Relaxed surfaces of La2TlO2 (I4/mmm)

Miller indices refer to the conventional cell with roughly a = 4.1 Å, c = 14.0 Å. A slab's termination, or an adsorbate's site, needn't be the most stable one. Unless it was free, the lattice is the bulk crystal's, which may come from another functional.

A (109) slab (32 La, 32 O and 16 Tl atoms), relaxed in r2SCAN:
80
Lattice="8.2432 0 0 -2.0725 19.8118 0 0 0 27.2913" pbc="T T F"
Tl -0.045 12.833 7.872
La -1.996 19.497 7.998
La 1.972 19.504 7.995
O 0.058 1.911 8.385
O 4.075 1.894 8.473
O 4.11 19.722 8.761
Tl 6.111 6.125 8.969
O 2.065 0.002 9.103
Tl -0.223 8.406 9.307
La 6.265 15.416 9.341
La 1.939 15.459 9.313
La 6.217 2.312 9.377
La 2.037 2.344 9.534
O 6.205 17.765 9.532
O 2.009 17.811 9.576
O 4.098 15.74 10.088
O -0.014 15.89 10.451
La 1.924 11.544 10.601
La 6.263 11.522 10.645
La 4.127 18.139 10.765
La -0.045 18.22 10.943
Tl 4.276 4.764 11.02
Tl -0.096 4.857 11
O 2.026 13.864 10.982
O 6.179 13.857 11.051
O 4.095 11.843 11.438
O -0.018 11.958 11.802
La 1.994 7.542 12.106
La 4.081 14.286 12.133
Tl 4.35 1.171 12.218
Tl 8.021 1.027 12.269
La 6.218 7.624 12.275
O 2.008 9.93 12.285
La 0.011 14.327 12.281
O 6.191 10.013 12.446
O 4.071 8.052 13.111
O 0.024 8.084 13.305
La 4.048 10.437 13.453
La 0.032 10.454 13.634
Tl 5.95 17.063 13.618
La 2.015 3.747 13.662
Tl 2.268 16.946 13.679
La 6.241 3.764 13.846
O 2.022 6.115 13.987
O 6.217 6.149 14.186
O 4.098 4.187 14.853
O 0.039 4.272 15.013
La 4.07 6.577 15.021
Tl 2.268 13.178 15.025
La -0.037 19.686 15.013
Tl 5.943 13.037 15.076
La 0.053 6.659 15.188
La 4.136 19.728 15.162
O 2.065 2.243 15.495
O 6.194 2.358 15.861
O 4.111 0.346 16.244
O 0.021 0.338 16.313
Tl 2.138 9.339 16.298
Tl 6.026 9.441 16.27
La 0.02 15.793 16.353
La 4.091 15.876 16.533
La 0.123 2.656 16.696
La 4.025 2.679 16.653
O -0.012 18.124 16.843
O 4.119 18.274 17.208
O 6.209 16.204 17.72
La 0.011 11.858 17.764
O 2.013 16.25 17.765
La 4.075 11.891 17.92
Tl 2.264 5.833 18.002
La 1.952 18.599 17.954
La 6.279 18.555 17.982
O -0.017 14.2 18.193
Tl 4.207 8.084 18.314
O 4.108 14.293 18.537
O 6.217 12.309 18.825
O 1.99 12.292 18.912
La 1.97 14.517 19.298
La 6.247 14.511 19.302
Tl 2.09 1.364 19.43

A (101) slab (12 La, 12 O and 6 Tl atoms), relaxed in r2SCAN with the first 10 atoms held:
30
Lattice="7.5502 0 0 2.2514 7.9298 0 0 0 26.5086" pbc="T T F"
Tl 6.425 0.317 11.772
Tl 7.55 4.282 11.772
O 2.649 1.387 12.76
O 3.775 5.352 12.76
La 4.313 3.057 13.099
La 5.438 7.022 13.099
La 0.986 1.858 14.398
La 2.112 5.823 14.398
O 2.649 3.528 14.736
O 3.775 7.493 14.736
Tl 9.375 7.862 8.495
Tl 8.287 4.231 8.583
O 3.566 1.161 8.772
O 4.709 5.044 8.781
La 6.122 6.83 8.862
La 5.121 2.815 8.976
La 2.039 1.564 10.467
La 3.203 5.502 10.491
O 3.768 3.199 10.804
O 4.891 7.189 10.782
Tl 5.308 0.633 15.883
Tl 6.461 4.591 15.873
O 1.63 1.667 16.745
O 2.72 5.657 16.742
La 3.223 3.382 16.994
La 4.35 7.313 17.008
La 7.564 2.156 18.252
La 8.661 6.085 18.269
O 1.523 3.85 18.649
O 2.606 7.821 18.599

A (101) slab (12 La, 12 O and 6 Tl atoms), relaxed in r2SCAN with the first 10 atoms held:
30
Lattice="7.5502 0 0 2.2514 7.9298 0 0 0 26.5086" pbc="T T F"
Tl 6.425 0.317 11.772
Tl 7.55 4.282 11.772
O 2.649 1.387 12.76
O 3.775 5.352 12.76
La 4.313 3.057 13.099
La 5.438 7.022 13.099
La 0.986 1.858 14.398
La 2.112 5.823 14.398
O 2.649 3.528 14.736
O 3.775 7.493 14.736
Tl 7.141 0.091 8.551
Tl 8.275 4.104 8.556
O 3.57 1.134 8.773
O 4.698 5.087 8.774
La 5.068 2.843 8.928
La 6.176 6.815 8.911
La 2.055 1.557 10.477
La 3.186 5.518 10.481
O 3.768 3.212 10.795
O 4.893 7.181 10.792
Tl 5.315 0.629 15.877
Tl 6.445 4.598 15.876
O 1.611 1.68 16.742
O 2.735 5.646 16.743
La 3.226 3.366 17.001
La 4.352 7.329 17.001
La 7.549 2.14 18.258
La 8.675 6.104 18.26
O 1.504 3.853 18.622
O 2.629 7.819 18.621

A (112) slab (8 La, 8 O and 4 Tl atoms), relaxed in r2SCAN:
20
Lattice="5.827 0 0 0 7.5502 0 0 0 25.4758" pbc="T T F"
La 0 3.257 8.079
O 1.353 4.788 8.753
O 4.474 4.788 8.753
Tl 2.913 1.226 8.914
La 0 6.516 9.577
La 2.913 4.4 10.426
Tl 0 2.191 11.289
O 1.448 6.052 11.38
O 4.379 6.052 11.38
La 2.913 0.138 12.295
La 0 5.491 13.181
O 1.466 7.127 14.095
O 4.361 7.127 14.095
Tl 2.913 3.438 14.186
La 0 1.229 15.05
La 2.913 6.663 15.899
Tl 0 4.404 16.562
O 1.561 0.841 16.722
O 4.266 0.841 16.722
La 2.913 2.372 17.397

A (109) slab (32 La, 32 O and 16 Tl atoms, net moment 0.1 μB), relaxed in r2SCAN with the first 40 atoms held:
80
Lattice="8.2432 0 0 -2.0725 19.8118 0 0 0 28.7102" pbc="T T F"
O -0.004 11.909 11.835
O 4.118 11.909 11.835
Tl 0.003 1.038 12.197
Tl 4.124 1.038 12.197
La 2.059 7.631 12.167
La 6.181 7.631 12.167
La -0.005 14.257 12.227
La 4.116 14.257 12.227
O 2.058 9.979 12.559
O 6.18 9.979 12.559
O -0.001 8.05 13.283
O 4.12 8.05 13.283
La 2.062 3.772 13.616
La 6.184 3.772 13.616
Tl 2.054 16.991 13.646
Tl 6.176 16.991 13.646
La -0.003 10.399 13.676
La 4.119 10.399 13.676
O 2.061 6.121 14.008
O 6.182 6.121 14.008
O 0.001 4.192 14.732
O 4.123 4.192 14.732
La 0 6.54 15.125
La 4.122 6.54 15.125
Tl 2.057 13.133 15.095
Tl 6.178 13.133 15.095
La -0.008 19.726 15.065
La 4.114 19.726 15.065
O 2.063 2.262 15.457
O 6.185 2.262 15.457
O 0.004 0.333 16.181
O 4.126 0.333 16.181
Tl 2.059 9.274 16.543
Tl 6.181 9.274 16.543
La -0.005 15.867 16.513
La 4.116 15.867 16.513
La 0.003 2.682 16.573
La 4.124 2.682 16.573
O -0.007 18.216 16.906
O 4.115 18.216 16.906
La 2.049 19.472 8.031
La 6.18 19.461 8.054
O 0.003 1.886 8.422
O 4.122 1.894 8.416
O -0.011 19.791 9.035
O 4.108 19.788 9.018
La 6.173 15.552 9.312
La 2.065 2.357 9.448
La 6.185 2.352 9.445
La 2.054 15.555 9.37
O 2.055 17.846 9.676
O 6.175 17.829 9.726
O -0.028 15.831 10.308
O 4.137 15.836 10.308
La 2.057 11.503 10.824
La 6.179 11.517 10.834
Tl 0.005 4.904 10.873
Tl 4.12 4.919 10.853
O 2.056 13.794 10.874
O 6.178 13.824 10.879
La 0.009 18.204 10.949
La 4.094 18.206 10.947
O 6.176 16.255 17.701
Tl 6.046 6.01 17.792
O 2.046 16.33 17.773
La 6.185 18.57 17.905
La 4.115 12.013 17.968
La -0.005 12.076 17.963
La 2.061 18.661 18.015
Tl 4.031 8.209 18.477
O -0.006 14.424 18.544
O 4.114 14.378 18.457
O 2.051 12.487 19.012
O 6.178 12.468 19.024
Tl 1.771 1.478 19.317
Tl 6.527 1.174 19.414
La 2.091 14.72 19.441
La 6.147 14.699 19.44
Tl 4.266 17.776 20.747
Tl -1.496 19.381 21.244

A (109) slab (32 La, 32 O and 16 Tl atoms, net moment 1.3 μB), relaxed in r2SCAN with the first 40 atoms held:
80
Lattice="8.2432 0 0 -2.0725 19.8118 0 0 0 28.7102" pbc="T T F"
O -0.004 11.909 11.835
O 4.118 11.909 11.835
Tl 0.003 1.038 12.197
Tl 4.124 1.038 12.197
La 2.059 7.631 12.167
La 6.181 7.631 12.167
La -0.005 14.257 12.227
La 4.116 14.257 12.227
O 2.058 9.979 12.559
O 6.18 9.979 12.559
O -0.001 8.05 13.283
O 4.12 8.05 13.283
La 2.062 3.772 13.616
La 6.184 3.772 13.616
Tl 2.054 16.991 13.646
Tl 6.176 16.991 13.646
La -0.003 10.399 13.676
La 4.119 10.399 13.676
O 2.061 6.121 14.008
O 6.182 6.121 14.008
O 0.001 4.192 14.732
O 4.123 4.192 14.732
La 0 6.54 15.125
La 4.122 6.54 15.125
Tl 2.057 13.133 15.095
Tl 6.178 13.133 15.095
La -0.008 19.726 15.065
La 4.114 19.726 15.065
O 2.063 2.262 15.457
O 6.185 2.262 15.457
O 0.004 0.333 16.181
O 4.126 0.333 16.181
Tl 2.059 9.274 16.543
Tl 6.181 9.274 16.543
La -0.005 15.867 16.513
La 4.116 15.867 16.513
La 0.003 2.682 16.573
La 4.124 2.682 16.573
O -0.007 18.216 16.906
O 4.115 18.216 16.906
La 2.054 19.452 8.048
La 6.175 19.451 8.042
O 0.002 1.876 8.426
O 4.124 1.88 8.423
O -0.014 19.776 9.03
O 4.11 19.776 9.031
La 2.053 15.534 9.348
La 6.176 15.536 9.344
La 2.064 2.337 9.449
La 6.185 2.337 9.448
O 2.055 17.814 9.687
O 6.175 17.821 9.688
O -0.005 15.799 10.3
O 4.112 15.797 10.299
La 2.054 11.483 10.793
La 6.175 11.502 10.823
Tl 0.002 4.908 10.871
Tl 4.12 4.916 10.858
O 2.056 13.765 10.903
O 6.176 13.787 10.878
La -0.012 18.174 10.953
La 4.113 18.173 10.953
O 2.056 16.22 17.695
O 6.179 16.299 17.725
Tl 6.314 5.967 17.793
La 2.056 18.578 17.921
La -0.035 12.019 18.047
La 4.159 12.045 18.016
La 6.176 18.638 18.011
Tl 0.084 8.174 18.468
O -0.001 14.373 18.478
O 4.119 14.374 18.458
O 2.074 12.482 18.987
O 6.172 12.476 19.089
Tl 2.307 1.137 19.36
Tl 5.938 1.101 19.371
La 2.061 14.734 19.474
La 6.178 14.772 19.453
Tl 3.88 17.748 20.625
Tl 0.243 17.828 20.629

A (1 0 11) slab (36 La, 36 O and 18 Tl atoms, net moment 1.9 μB), relaxed in r2SCAN with the first 38 atoms held:
90
Lattice="8.2432 0 0 2.0465 23.7146 0 0 0 28.5822" pbc="T T F"
La 2.049 21.148 12.289
La 6.171 21.148 12.289
O 4.112 16.858 12.359
O 8.234 16.858 12.359
Tl 2.059 4.015 12.662
Tl 6.181 4.015 12.662
La 4.116 10.598 13.035
La 8.238 10.598 13.035
O 2.053 14.888 12.964
O 6.175 14.888 12.964
La 2.052 17.208 13.499
La 6.173 17.208 13.499
O 4.115 12.918 13.57
O 8.237 12.918 13.57
Tl 2.062 0.075 13.872
Tl 6.184 0.075 13.872
La 4.119 6.658 14.245
La 8.241 6.658 14.245
O 2.056 10.948 14.175
O 6.177 10.948 14.175
La 2.054 13.268 14.71
La 6.176 13.268 14.71
O 4.118 8.978 14.78
O 8.239 8.978 14.78
Tl 4.111 19.85 15.083
Tl 8.233 19.85 15.083
O 2.058 7.008 15.385
O 6.18 7.008 15.385
La 4.122 2.718 15.456
La 8.243 2.718 15.456
La 2.057 9.328 15.92
La 6.178 9.328 15.92
O 4.12 5.038 15.991
O 8.242 5.038 15.991
Tl 4.114 15.91 16.293
Tl 8.235 15.91 16.293
O 2.061 3.068 16.596
O 6.182 3.068 16.596
Tl 1.862 19.57 8.06
Tl 6.334 19.559 8.067
Tl 2.24 16.336 9.037
Tl 6.01 16.317 9.069
La 4.11 22.5 9.436
La 8.231 22.494 9.452
O 6.185 1.03 9.995
O 2.064 0.998 10.068
Tl 1.806 11.495 10.487
Tl 6.453 11.46 10.467
O 2.055 22.786 10.463
O 6.162 22.787 10.464
La 4.111 18.532 10.677
La 8.234 18.467 10.671
O 8.232 20.807 11.03
La 4.152 1.377 11.089
La 8.217 1.377 11.089
O 4.111 20.864 11.081
Tl 2.338 8.209 11.606
Tl 5.905 8.2 11.615
O 2.051 18.831 11.7
O 6.171 18.83 11.696
La 4.112 14.517 11.821
La 8.233 14.526 11.817
La 2.028 22.398 16.615
La 6.193 22.41 16.618
La 2.055 5.376 17.048
La 6.197 5.377 17.049
O 4.101 1.095 17.276
O 8.27 1.064 17.274
Tl 4.115 11.961 17.392
Tl 8.23 11.969 17.39
La 2.048 18.482 17.726
La 6.17 18.476 17.714
O 4.105 22.824 17.915
O 8.24 22.813 17.967
La 6.186 1.371 18.225
La 2.058 1.378 18.279
O 2.046 20.81 18.496
O 6.177 20.801 18.463
La 2.051 14.431 18.973
La 6.173 14.426 18.971
O 4.114 18.773 18.993
O 8.232 18.77 18.996
La 4.121 21.053 19.443
O 2.045 16.776 19.53
O 6.168 16.77 19.518
La 8.222 21.038 19.475
O 4.111 14.831 20.018
O 8.232 14.83 20.02
La 4.118 17.042 20.536
La 8.23 17.039 20.54

A (1 0 11) slab (36 La, 36 O and 18 Tl atoms, net moment 0.9 μB), relaxed in r2SCAN with the first 38 atoms held:
90
Lattice="8.2432 0 0 2.0465 23.7146 0 0 0 28.5822" pbc="T T F"
La 2.049 21.148 12.289
La 6.171 21.148 12.289
O 4.112 16.858 12.359
O 8.234 16.858 12.359
Tl 2.059 4.015 12.662
Tl 6.181 4.015 12.662
La 4.116 10.598 13.035
La 8.238 10.598 13.035
O 2.053 14.888 12.964
O 6.175 14.888 12.964
La 2.052 17.208 13.499
La 6.173 17.208 13.499
O 4.115 12.918 13.57
O 8.237 12.918 13.57
Tl 2.062 0.075 13.872
Tl 6.184 0.075 13.872
La 4.119 6.658 14.245
La 8.241 6.658 14.245
O 2.056 10.948 14.175
O 6.177 10.948 14.175
La 2.054 13.268 14.71
La 6.176 13.268 14.71
O 4.118 8.978 14.78
O 8.239 8.978 14.78
Tl 4.111 19.85 15.083
Tl 8.233 19.85 15.083
O 2.058 7.008 15.385
O 6.18 7.008 15.385
La 4.122 2.718 15.456
La 8.243 2.718 15.456
La 2.057 9.328 15.92
La 6.178 9.328 15.92
O 4.12 5.038 15.991
O 8.242 5.038 15.991
Tl 4.114 15.91 16.293
Tl 8.235 15.91 16.293
O 2.061 3.068 16.596
O 6.182 3.068 16.596
Tl 7.617 17.224 7.621
Tl 6.508 19.956 7.859
Tl 9.926 19.628 8.029
Tl 1.874 16.266 8.99
La 4.124 22.467 9.431
La 8.232 22.527 9.445
O 2.07 1.014 9.997
O 6.189 1.04 10.052
Tl 1.834 11.509 10.501
Tl 6.391 11.502 10.492
O 2.061 22.804 10.474
O 6.168 22.808 10.494
La 4.106 18.504 10.585
La 8.223 18.539 10.751
La 4.107 1.4 11.062
La 8.273 1.394 11.058
O 4.116 20.817 11.055
O 8.232 20.872 11.098
Tl 2.305 8.233 11.595
Tl 5.946 8.255 11.593
O 2.088 18.834 11.709
O 6.135 18.82 11.71
La 8.251 14.517 11.834
La 4.085 14.518 11.851
La 2.058 22.402 16.61
La 6.161 22.398 16.606
La 2.07 5.374 17.062
La 6.183 5.374 17.061
O 4.135 1.065 17.258
O 8.238 1.075 17.26
Tl 4.113 11.977 17.386
Tl 8.237 11.978 17.387
La 2.049 18.479 17.726
La 6.168 18.476 17.726
O 4.111 22.822 17.929
O 8.231 22.821 17.905
La 2.061 1.385 18.248
La 6.179 1.386 18.265
O 2.049 20.815 18.473
O 6.171 20.81 18.472
La 2.051 14.442 18.965
La 6.171 14.444 18.967
O 4.113 18.781 19.008
O 8.232 18.784 19.003
La 8.23 21.068 19.448
O 2.045 16.783 19.531
O 6.166 16.784 19.539
La 4.11 21.059 19.455
O 4.109 14.835 20.022
O 8.232 14.838 20.018
La 4.11 17.042 20.544
La 8.237 17.045 20.542

A (213) slab (28 La, 28 O and 14 Tl atoms), relaxed in r2SCAN:
70
Lattice="11.1803 0 0 2.5032 12.3567 0 0 0 27.6296" pbc="T T F"
La 7.747 12.283 8.031
La 12.132 5.909 8.193
O 5.541 2.104 8.264
O 12.647 8.016 8.33
Tl 11.237 12.277 8.277
O 3.487 0.466 9.138
O 10.367 6.599 9.095
La 7.379 2.825 9.535
La 10.655 8.888 9.513
Tl 10.973 2.644 9.564
La 3.646 2.723 9.565
La 3.184 8.92 9.632
Tl 6.957 9.106 9.656
O 7.755 4.967 10.042
O 3.545 11.033 10.133
O 5.491 3.462 10.797
O 12.463 9.525 10.833
Tl 9.163 11.87 11.074
La 9.642 5.694 11.155
La 5.978 5.779 11.249
La 5.388 11.863 11.204
La 12.893 11.879 11.244
Tl 2.354 5.767 11.262
O 10.158 8.019 11.644
O 3.284 1.853 11.667
O 7.845 6.437 12.521
O 1.036 0.241 12.563
Tl 8.944 2.563 12.911
Tl 4.583 8.657 12.898
La 8.267 8.744 12.931
La 1.401 2.539 12.965
La 5.178 2.5 12.962
La 12.021 8.639 13
O 5.593 4.803 13.383
O 12.441 10.95 13.406
O 3.307 3.214 14.245
O 10.143 9.424 14.222
La 10.562 11.734 14.628
La 3.723 5.517 14.666
La 7.499 5.479 14.663
Tl 11.135 5.453 14.719
La 3.136 11.63 14.697
Tl 6.819 11.716 14.731
O 1.055 1.58 15.107
O 7.864 7.777 15.065
O 5.616 6.164 15.961
O 12.425 12.355 15.985
La 2.923 2.237 16.379
Tl 6.549 2.251 16.366
La 6.015 8.511 16.424
La 9.69 8.495 16.384
La 10.439 2.323 16.474
Tl 2.241 8.504 16.557
O 3.41 4.555 16.831
O 10.121 10.849 16.795
O 7.858 9.342 17.496
O 1.146 3.049 17.587
Tl 4.446 11.267 17.972
La 8.219 11.454 17.995
La 1.522 5.192 18.093
La 5.255 5.295 18.063
Tl 9.108 5.374 18.066
La 11.928 11.487 18.115
O 9.713 1.418 18.534
O 5.414 7.552 18.491
O 7.432 0.001 19.298
Tl 11.347 8.096 19.349
La 7.948 2.109 19.435
O 3.36 5.912 19.365
La 3.657 8.091 19.598

A (116) slab (12 La, 12 O and 6 Tl atoms), relaxed in r2SCAN:
30
Lattice="5.827 0 0 0 11.1803 0 0 0 24.7705" pbc="T T F"
La 0 5.301 7.877
O 1.355 3.462 7.953
O 4.472 3.462 7.953
Tl 0 9.34 7.973
La 0 1.7 8.146
Tl 2.913 0.043 9.383
La 2.913 3.844 9.626
O 1.458 5.818 9.592
O 4.369 5.818 9.592
La 2.913 7.72 9.68
La 0 9.979 11.44
La 0 6.189 11.484
O 1.455 8.067 11.493
O 4.372 8.067 11.493
Tl 0 2.621 11.589
Tl 2.913 4.668 13.18
La 2.913 1.099 13.285
La 2.913 8.49 13.329
O 1.458 10.402 13.276
O 4.369 10.402 13.276
La 0 3.444 15.142
La 0 10.748 15.089
O 1.455 1.47 15.177
O 4.372 1.47 15.177
Tl 0 7.245 15.386
La 2.913 5.589 16.622
O 1.558 3.827 16.815
O 4.269 3.827 16.815
Tl 2.913 9.129 16.796
La 2.913 1.988 16.892

A (100) slab (24 La, 24 O and 12 Tl atoms), relaxed in r2SCAN:
60
Lattice="8.2432 0 0 0 13.9293 0 0 0 25.944" pbc="T T F"
O 2.057 3.79 7.84
O 6.178 3.79 7.839
O 2.057 10.14 7.84
O 6.178 10.139 7.839
La 0.001 4.748 7.912
La 4.122 4.748 7.912
La 0.001 9.182 7.912
La 4.122 9.181 7.912
Tl 4.119 0 8.553
Tl 8.242 0 8.553
La 2.058 2.437 9.819
La 6.179 2.437 9.819
La 2.058 11.492 9.819
La 6.179 11.492 9.819
O 0 3.638 9.875
O 4.122 3.639 9.875
Tl 2.045 6.965 9.851
Tl 6.168 6.965 9.851
O 0 10.291 9.875
O 4.122 10.291 9.875
Tl 0 0 11.885
Tl 4.121 0 11.885
O 2.058 3.538 11.947
O 6.179 3.537 11.947
O 2.058 10.392 11.947
O 6.179 10.392 11.947
La 4.118 4.73 12.019
La 8.24 4.73 12.019
La 4.118 9.199 12.019
La 8.24 9.2 12.019
La 2.058 2.235 13.925
La 6.179 2.235 13.925
La 2.058 11.695 13.925
La 6.179 11.694 13.925
O 4.118 3.427 13.997
O 8.24 3.427 13.997
O 4.118 10.502 13.997
O 8.24 10.502 13.997
Tl 2.055 6.965 14.059
Tl 6.176 6.965 14.059
Tl 0.008 0 16.093
Tl 4.131 0 16.093
O 2.054 3.326 16.069
O 6.176 3.326 16.069
La 4.118 4.527 16.125
La 8.24 4.528 16.125
La 4.118 9.402 16.125
La 8.24 9.402 16.125
O 2.054 10.603 16.069
O 6.176 10.603 16.069
Tl 2.056 6.965 17.391
Tl 6.177 6.965 17.391
La 2.054 2.216 18.032
La 6.175 2.217 18.032
La 2.054 11.713 18.032
La 6.175 11.712 18.032
O 4.119 3.175 18.104
O 8.241 3.174 18.105
O 4.119 10.754 18.104
O 8.241 10.755 18.105

A (118) slab (32 La, 32 O and 16 Tl atoms, net moment 0.1 μB), relaxed in r2SCAN with the first 26 atoms held:
80
Lattice="11.6613 0 0 -2.9153 13.5765 0 0 0 27.5968" pbc="T T F"
La 0 2.398 11.833
La 5.831 2.398 11.833
Tl 0 6.074 12.304
Tl 5.831 6.074 12.304
La 0 9.749 12.774
La 5.831 9.749 12.774
O -1.458 11.612 13.051
O 1.458 11.612 13.051
O 4.373 11.612 13.051
O 7.288 11.612 13.051
La 0 13.474 13.328
La 5.831 13.474 13.328
Tl 2.915 3.573 13.798
Tl 8.746 3.573 13.798
La 2.915 7.248 14.269
La 8.746 7.248 14.269
O -1.458 9.111 14.546
O 1.458 9.111 14.546
O 4.373 9.111 14.546
O 7.288 9.111 14.546
La 2.915 10.973 14.822
La 8.746 10.973 14.822
Tl 0 1.072 15.293
Tl 5.831 1.072 15.293
La 0 4.747 15.764
La 5.831 4.747 15.764
Tl 8.666 13.196 8.041
Tl -1.964 10.334 8.317
La -0.027 3.824 8.367
La 5.813 3.877 8.366
O 4.442 5.649 8.644
O 1.314 5.628 8.69
O 7.201 5.63 8.663
O 10.262 5.603 8.717
La -0.087 7.338 9.068
La 5.844 7.329 9.15
Tl 6.356 10.911 9.215
La 2.87 1.201 9.802
La 8.785 1.15 9.804
O 4.345 3.005 9.947
O 7.289 2.977 9.93
O 1.443 3.034 9.98
O 10.198 3.027 9.998
La 2.925 4.998 10.282
La 8.689 4.963 10.325
Tl 8.727 8.678 10.813
Tl 2.844 8.509 10.927
La 2.953 12.203 11.337
La 8.732 12.236 11.339
O 4.36 0.453 11.407
O 1.466 0.54 11.526
O 7.289 0.495 11.457
O 10.205 0.56 11.535
O 1.456 6.586 16.062
O 10.196 6.606 16.071
O 4.372 6.651 16.14
O 7.301 6.693 16.19
La 0.014 8.486 16.257
La 5.793 8.52 16.26
Tl 5.902 12.213 16.669
Tl 0.019 12.045 16.784
La 8.736 2.148 17.315
La 2.972 2.183 17.272
O 1.463 4.119 17.599
O 7.316 4.14 17.65
O 10.218 4.111 17.617
O 4.372 4.168 17.667
La 8.791 5.944 17.795
La 2.877 5.995 17.793
Tl 2.39 9.811 18.382
La 2.902 13.393 18.446
La -2.828 13.384 18.528
O 1.399 1.543 18.88
O 4.461 1.515 18.934
O 10.347 1.517 18.907
O 7.22 1.496 18.953
La 0.027 3.322 19.229
La 5.848 3.269 19.23
Tl -0.952 10.388 19.28
Tl 0.08 7.526 19.555

A (118) slab (32 La, 32 O and 16 Tl atoms, net moment 3.7 μB), relaxed in r2SCAN with the first 26 atoms held:
80
Lattice="11.6613 0 0 -2.9153 13.5765 0 0 0 27.5968" pbc="T T F"
La 0 2.398 11.833
La 5.831 2.398 11.833
Tl 0 6.074 12.304
Tl 5.831 6.074 12.304
La 0 9.749 12.774
La 5.831 9.749 12.774
O -1.458 11.612 13.051
O 1.458 11.612 13.051
O 4.373 11.612 13.051
O 7.288 11.612 13.051
La 0 13.474 13.328
La 5.831 13.474 13.328
Tl 2.915 3.573 13.798
Tl 8.746 3.573 13.798
La 2.915 7.248 14.269
La 8.746 7.248 14.269
O -1.458 9.111 14.546
O 1.458 9.111 14.546
O 4.373 9.111 14.546
O 7.288 9.111 14.546
La 2.915 10.973 14.822
La 8.746 10.973 14.822
Tl 0 1.072 15.293
Tl 5.831 1.072 15.293
La 0 4.747 15.764
La 5.831 4.747 15.764
Tl 8.558 13.087 8.023
La -0.035 3.775 8.332
La 5.811 3.879 8.365
Tl 9.241 10.135 8.374
O 10.243 5.539 8.63
O 1.323 5.573 8.607
O 4.438 5.644 8.643
O 7.193 5.621 8.666
La -0.086 7.232 9.096
La 5.838 7.316 9.15
Tl 6.184 11.035 9.278
La 8.77 1.123 9.799
La 2.874 1.174 9.785
O 1.451 2.978 9.93
O 4.341 2.985 9.929
O 7.275 2.961 9.919
O 10.187 2.97 9.952
La 8.725 4.922 10.298
La 2.881 4.965 10.254
Tl 2.842 8.487 10.928
Tl 8.713 8.582 10.924
La 2.963 12.195 11.335
O 4.37 0.441 11.394
La 8.727 12.257 11.373
O 1.483 0.529 11.49
O 7.276 0.498 11.472
O 10.191 0.555 11.518
O 1.47 6.591 16.079
O 4.385 6.647 16.124
O 10.179 6.617 16.107
O 7.292 6.704 16.203
La 0.019 8.465 16.224
La 5.783 8.528 16.262
Tl 0.033 12.14 16.673
Tl 5.904 12.235 16.669
La 2.937 2.223 17.298
La 8.78 2.18 17.343
O 1.474 4.176 17.645
O 4.386 4.184 17.678
O 7.32 4.161 17.668
O 10.21 4.168 17.667
La 2.892 6.023 17.798
La 8.787 5.971 17.812
Tl 2.562 9.687 18.319
La 2.908 13.406 18.446
La -2.829 13.49 18.5
O 4.468 1.524 18.93
O 7.223 1.502 18.954
O 1.418 1.606 18.967
O 10.339 1.572 18.99
La 5.851 3.267 19.232
Tl -0.495 10.587 19.223
La 0.035 3.371 19.265
Tl 0.188 7.635 19.574

A (113) slab (36 La, 36 O and 18 Tl atoms), relaxed in r2SCAN:
90
Lattice="5.8307 0 0 0 32.889 0 0 0 26.7454" pbc="T T F"
La 0 3.869 8.111
La 2.915 20.143 8.101
Tl 2.915 30.933 8.136
O 1.545 18.462 8.372
O 4.285 18.462 8.372
O 1.354 2.231 8.488
O 4.477 2.231 8.488
La 0 0.396 9.04
La 2.915 16.72 8.987
Tl 2.915 5.786 9.174
La 0 11.4 9.299
Tl 0 22.058 9.323
La 2.915 27.717 9.286
O 1.353 9.782 9.723
O 4.478 9.782 9.723
O 1.554 26.094 9.767
O 4.277 26.094 9.767
Tl 0 29.848 9.964
La 0 18.706 10.124
La 2.915 2.375 10.204
La 0 7.927 10.22
La 2.915 24.272 10.321
Tl 2.915 13.271 10.429
O 1.45 16.878 10.778
O 4.381 16.878 10.778
O 1.441 0.6 10.892
O 4.39 0.6 10.892
La 2.915 9.873 11.443
Tl 2.915 20.677 11.353
Tl 0 4.342 11.468
La 0 15.169 11.545
La 0 26.276 11.456
La 2.915 31.735 11.528
O 1.446 8.074 12.069
O 4.385 8.074 12.069
O 1.462 24.49 12.169
O 4.369 24.49 12.169
La 2.915 17.283 12.637
La 2.915 6.319 12.723
La 0 0.88 12.76
Tl 0 11.854 12.756
La 0 22.726 12.797
Tl 2.915 28.256 12.789
O 1.46 15.529 13.36
O 4.371 15.529 13.36
O 1.443 31.972 13.375
O 4.387 31.972 13.375
La 0 8.333 13.946
Tl 2.915 2.8 13.965
Tl 0 19.205 13.972
La 2.915 24.739 14.024
La 0 30.175 13.991
La 2.915 13.775 14.087
O 1.461 6.569 14.577
O 4.369 6.569 14.577
O 1.446 22.982 14.674
O 4.384 22.982 14.674
La 0 15.89 15.175
La 2.915 32.209 15.223
La 0 4.784 15.291
La 2.915 21.181 15.295
Tl 0 26.711 15.28
Tl 2.915 10.382 15.381
O 1.45 14.182 15.944
O 4.38 14.182 15.944
O 1.441 30.455 15.859
O 4.39 30.455 15.859
Tl 2.915 17.784 16.29
La 2.915 6.79 16.424
La 0 23.124 16.523
La 2.915 28.679 16.546
La 0 12.356 16.605
Tl 0 1.21 16.782
O 1.554 4.968 16.981
O 4.277 4.968 16.981
O 1.353 21.268 17.015
O 4.478 21.268 17.015
Tl 0 9.007 17.417
La 0 19.649 17.435
La 2.915 3.346 17.464
Tl 2.915 25.267 17.576
La 2.915 14.347 17.736
La 0 30.659 17.71
O 1.354 28.823 18.262
O 4.477 28.823 18.262
O 1.545 12.606 18.356
O 4.285 12.606 18.356
Tl 2.915 0.127 18.613
La 2.915 10.928 18.632
La 0 27.184 18.637
